Relaxed structures from a DFT study of Al(CH3)Cl adsorbed on Al/Rh-terminated RhAl(110)

They can include metastable forms and reference structures, such as a clean host or a free molecule. Learned potentials proposed many of the starting structures, and made any amorphous part.

A slab (Al33CClH3Rh32), relaxed in rev-vdW-DF2 with the first 32 atoms held:
70
Lattice="10.3569 0 0 -3.4523 9.7646 0 0 0 25" pbc="T T F"
Rh 0.863 1.221 6
Al 3.452 1.221 6
Rh 6.042 1.221 6
Al 8.631 1.221 6
Al 0 3.662 6
Rh 2.589 3.662 6
Al 5.178 3.662 6
Rh 7.768 3.662 6
Rh -0.863 6.103 6
Al 1.726 6.103 6
Rh 4.315 6.103 6
Al 6.905 6.103 6
Al -1.726 8.544 6
Rh 0.863 8.544 6
Al 3.452 8.544 6
Rh 6.042 8.544 6
Al 0 0 8.114
Rh 2.589 0 8.114
Al 5.178 0 8.114
Rh 7.768 0 8.114
Rh -0.863 2.441 8.114
Al 1.726 2.441 8.114
Rh 4.315 2.441 8.114
Al 6.905 2.441 8.114
Al -1.726 4.882 8.114
Rh 0.863 4.882 8.114
Al 3.452 4.882 8.114
Rh 6.042 4.882 8.114
Rh -2.589 7.324 8.114
Al 0 7.324 8.114
Rh 2.589 7.324 8.114
Al 5.179 7.324 8.114
Rh 0.869 1.22 10.181
Al 3.455 1.222 10.248
Rh 6.034 1.225 10.186
Al 8.626 1.224 10.241
Al -0.004 3.659 10.237
Rh 2.596 3.655 10.183
Rh 7.761 3.667 10.186
Rh -0.864 6.109 10.203
Al 1.727 6.102 10.242
Rh 4.324 6.099 10.183
Al 6.904 6.1 10.248
Rh 0.857 8.543 10.203
Al 3.454 8.549 10.237
Rh 6.043 8.539 10.181
Al 5.179 3.661 10.254
Al -1.724 8.543 10.263
Rh 7.755 0.008 12.242
Rh 9.482 2.451 12.242
Rh 0.874 4.849 12.228
Rh 2.624 7.325 12.228
Rh 4.304 2.43 12.262
Rh 6.048 4.897 12.262
Rh -2.573 7.352 12.304
Rh -0.884 9.739 12.305
Al 10.322 0.025 12.387
Al 6.902 2.443 12.438
Al 3.46 4.877 12.401
Al 1.717 2.401 12.471
Al -1.731 4.902 12.454
Al 0.058 7.283 12.549
Al 5.213 7.345 12.471
Al 1.706 9.762 12.455
Al -1.687 8.517 14.406
Cl 0.115 7.235 15.049
H 0.021 0.005 15.826
C -2.557 9.138 16.046
H -2.896 8.282 16.65
H -1.853 9.725 16.657

A slab (Al33CClH3Rh32), relaxed in rev-vdW-DF2 with the first 32 atoms held:
70
Lattice="10.3569 0 0 -3.4523 9.7646 0 0 0 25" pbc="T T F"
Rh 0.863 1.221 6
Al 3.452 1.221 6
Rh 6.042 1.221 6
Al 8.631 1.221 6
Al 0 3.662 6
Rh 2.589 3.662 6
Al 5.178 3.662 6
Rh 7.768 3.662 6
Rh -0.863 6.103 6
Al 1.726 6.103 6
Rh 4.315 6.103 6
Al 6.905 6.103 6
Al -1.726 8.544 6
Rh 0.863 8.544 6
Al 3.452 8.544 6
Rh 6.042 8.544 6
Al 0 0 8.114
Rh 2.589 0 8.114
Al 5.178 0 8.114
Rh 7.768 0 8.114
Rh -0.863 2.441 8.114
Al 1.726 2.441 8.114
Rh 4.315 2.441 8.114
Al 6.905 2.441 8.114
Al -1.726 4.882 8.114
Rh 0.863 4.882 8.114
Al 3.452 4.882 8.114
Rh 6.042 4.882 8.114
Rh -2.589 7.324 8.114
Al 0 7.324 8.114
Rh 2.589 7.324 8.114
Al 5.179 7.324 8.114
Rh 0.847 1.226 10.186
Al 3.454 1.218 10.244
Rh 6.041 1.22 10.187
Al 8.62 1.205 10.243
Rh 7.779 3.648 10.186
Rh 2.572 3.675 10.203
Al 5.181 3.663 10.243
Rh -0.845 6.091 10.202
Rh 4.308 6.11 10.181
Al 6.902 6.103 10.244
Al -1.726 8.547 10.243
Rh 0.872 8.539 10.181
Rh 6.041 8.543 10.187
Al 0.009 3.674 10.266
Al 1.728 6.105 10.269
Al 3.456 8.549 10.252
Rh 4.321 2.446 12.247
Rh 6.029 4.886 12.244
Rh -2.585 7.33 12.247
Rh -0.854 9.754 12.244
Rh 7.777 0.013 12.262
Rh -0.85 2.459 12.318
Rh 2.6 7.338 12.259
Al 5.184 0.017 12.437
Al 1.748 2.39 12.389
Rh 0.864 4.882 12.35
Al 3.473 4.882 12.407
Al 8.576 4.885 12.39
Al -0.007 7.342 12.406
Al 5.193 7.333 12.437
Al 0.009 0.011 12.459
Al 6.913 2.453 12.46
Al -0.498 2.931 14.618
Cl 0.77 4.769 14.963
H 8.745 1.309 16.254
C 9.391 2.192 16.364
H -0.057 1.895 16.912
H 8.866 2.94 16.978

A slab (Al33CClH3Rh32), relaxed in rev-vdW-DF2 with the first 32 atoms held:
70
Lattice="10.3569 0 0 -3.4523 9.7646 0 0 0 25" pbc="T T F"
Rh 0.863 1.221 6
Al 3.452 1.221 6
Rh 6.042 1.221 6
Al 8.631 1.221 6
Al 0 3.662 6
Rh 2.589 3.662 6
Al 5.178 3.662 6
Rh 7.768 3.662 6
Rh -0.863 6.103 6
Al 1.726 6.103 6
Rh 4.315 6.103 6
Al 6.905 6.103 6
Al -1.726 8.544 6
Rh 0.863 8.544 6
Al 3.452 8.544 6
Rh 6.042 8.544 6
Al 0 0 8.114
Rh 2.589 0 8.114
Al 5.178 0 8.114
Rh 7.768 0 8.114
Rh -0.863 2.441 8.114
Al 1.726 2.441 8.114
Rh 4.315 2.441 8.114
Al 6.905 2.441 8.114
Al -1.726 4.882 8.114
Rh 0.863 4.882 8.114
Al 3.452 4.882 8.114
Rh 6.042 4.882 8.114
Rh -2.589 7.324 8.114
Al 0 7.324 8.114
Rh 2.589 7.324 8.114
Al 5.179 7.324 8.114
Rh 0.863 1.221 10.187
Al 3.451 1.223 10.244
Rh 6.058 1.215 10.186
Al 8.642 1.236 10.243
Rh 2.58 3.667 10.181
Al 5.178 3.659 10.243
Rh 7.768 3.662 10.187
Rh -0.856 6.096 10.181
Rh 4.297 6.115 10.202
Al 6.908 6.103 10.244
Al -1.729 8.543 10.243
Rh 0.88 8.531 10.203
Rh 6.031 8.558 10.186
Al -0.004 3.656 10.252
Al 1.725 6.101 10.269
Al 3.444 8.532 10.266
Rh 4.307 2.452 12.244
Rh 6.038 4.876 12.247
Rh -2.576 7.319 12.244
Rh -0.868 9.759 12.247
Rh 9.484 2.428 12.262
Rh 0.853 4.868 12.259
Rh 2.589 7.324 12.35
Rh 4.303 9.747 12.318
Al 5.157 0.051 12.389
Al 1.721 2.424 12.437
Al 3.459 4.863 12.406
Al 8.616 4.872 12.437
Al -0.02 7.324 12.407
Al 5.233 7.321 12.39
Al 6.896 2.43 12.459
Al 6.897 9.753 12.46
Al 3.957 9.27 14.617
Cl 2.679 7.439 14.963
H 8.517 1.132 16.253
C 7.897 0.231 16.364
H 6.996 0.493 16.941
H 5.007 9.252 16.951

A slab (Al33CClH3Rh32), relaxed in rev-vdW-DF2 with the first 32 atoms held:
70
Lattice="10.3569 0 0 -3.4523 9.7646 0 0 0 25" pbc="T T F"
Rh 0.863 1.221 6
Al 3.452 1.221 6
Rh 6.042 1.221 6
Al 8.631 1.221 6
Al 0 3.662 6
Rh 2.589 3.662 6
Al 5.178 3.662 6
Rh 7.768 3.662 6
Rh -0.863 6.103 6
Al 1.726 6.103 6
Rh 4.315 6.103 6
Al 6.905 6.103 6
Al -1.726 8.544 6
Rh 0.863 8.544 6
Al 3.452 8.544 6
Rh 6.042 8.544 6
Al 0 0 8.114
Rh 2.589 0 8.114
Al 5.178 0 8.114
Rh 7.768 0 8.114
Rh -0.863 2.441 8.114
Al 1.726 2.441 8.114
Rh 4.315 2.441 8.114
Al 6.905 2.441 8.114
Al -1.726 4.882 8.114
Rh 0.863 4.882 8.114
Al 3.452 4.882 8.114
Rh 6.042 4.882 8.114
Rh -2.589 7.324 8.114
Al 0 7.324 8.114
Rh 2.589 7.324 8.114
Al 5.179 7.324 8.114
Rh 0.854 1.226 10.181
Al 3.452 1.218 10.243
Rh 6.042 1.221 10.187
Rh 2.571 3.674 10.203
Al 5.181 3.662 10.244
Rh 7.775 3.655 10.181
Rh -0.846 6.09 10.202
Rh 4.304 6.117 10.186
Al 6.902 6.102 10.243
Al -1.727 8.547 10.244
Rh 0.88 8.538 10.186
Rh 6.042 8.545 10.187
Al 3.463 8.559 10.243
Al 8.627 1.215 10.252
Al -0.002 3.659 10.269
Al 1.718 6.091 10.266
Rh 2.58 0.011 12.244
Rh 4.311 2.435 12.247
Rh 6.054 4.878 12.244
Rh 7.762 7.318 12.247
Rh 9.483 2.427 12.259
Rh 2.576 7.306 12.318
Rh 4.306 9.752 12.262
Al 1.733 2.422 12.406
Al 6.89 2.431 12.437
Rh 0.863 4.882 12.35
Al 3.507 4.88 12.39
Al 8.61 4.883 12.406
Al -0.022 7.375 12.389
Al 6.9 9.748 12.437
Al 5.17 7.312 12.46
Al 1.717 9.754 12.459
Al 2.23 6.829 14.617
Cl 0.95 5 14.962
H 3.354 8.445 16.253
C 2.721 7.552 16.364
H 1.821 7.828 16.936
H 3.271 6.803 16.955

A slab (Al33CClH3Rh32), relaxed in rev-vdW-DF2 with the first 32 atoms held:
70
Lattice="10.3569 0 0 -3.4523 9.7646 0 0 0 25" pbc="T T F"
Rh 0.863 1.221 6
Al 3.452 1.221 6
Rh 6.042 1.221 6
Al 8.631 1.221 6
Al 0 3.662 6
Rh 2.589 3.662 6
Al 5.178 3.662 6
Rh 7.768 3.662 6
Rh -0.863 6.103 6
Al 1.726 6.103 6
Rh 4.315 6.103 6
Al 6.905 6.103 6
Al -1.726 8.544 6
Rh 0.863 8.544 6
Al 3.452 8.544 6
Rh 6.042 8.544 6
Al 0 0 8.114
Rh 2.589 0 8.114
Al 5.178 0 8.114
Rh 7.768 0 8.114
Rh -0.863 2.441 8.114
Al 1.726 2.441 8.114
Rh 4.315 2.441 8.114
Al 6.905 2.441 8.114
Al -1.726 4.882 8.114
Rh 0.863 4.882 8.114
Al 3.452 4.882 8.114
Rh 6.042 4.882 8.114
Rh -2.589 7.324 8.114
Al 0 7.324 8.114
Rh 2.589 7.324 8.114
Al 5.179 7.324 8.114
Rh 0.861 1.226 10.181
Al 3.451 1.216 10.237
Rh 6.048 1.222 10.203
Al 0 3.665 10.248
Rh 2.581 3.666 10.183
Al 5.177 3.663 10.242
Rh 7.768 3.655 10.203
Rh -0.856 6.097 10.186
Rh 4.309 6.109 10.183
Al 6.909 6.106 10.237
Al -1.721 8.541 10.241
Rh 0.87 8.539 10.186
Al 3.449 8.542 10.247
Rh 6.036 8.544 10.181
Al 8.629 1.222 10.263
Al 1.725 6.103 10.254
Rh 4.28 2.439 12.228
Rh 6.031 4.916 12.228
Rh -2.578 7.314 12.242
Rh -0.851 9.757 12.242
Rh 7.788 0.025 12.304
Rh 9.477 2.412 12.305
Rh 0.857 4.868 12.262
Rh 2.601 7.334 12.261
Al 3.445 4.887 12.4
Al 0.002 7.322 12.438
Al -3.417 9.74 12.385
Al 5.198 0.002 12.454
Al 1.691 2.419 12.472
Al 8.635 4.862 12.454
Al 5.187 7.364 12.471
Al 6.847 2.482 12.551
Al 8.592 1.244 14.404
Cl 6.787 2.525 15.047
H 6.88 9.76 15.833
C 9.451 0.618 16.048
H 8.744 0.019 16.644
H 9.774 1.472 16.664
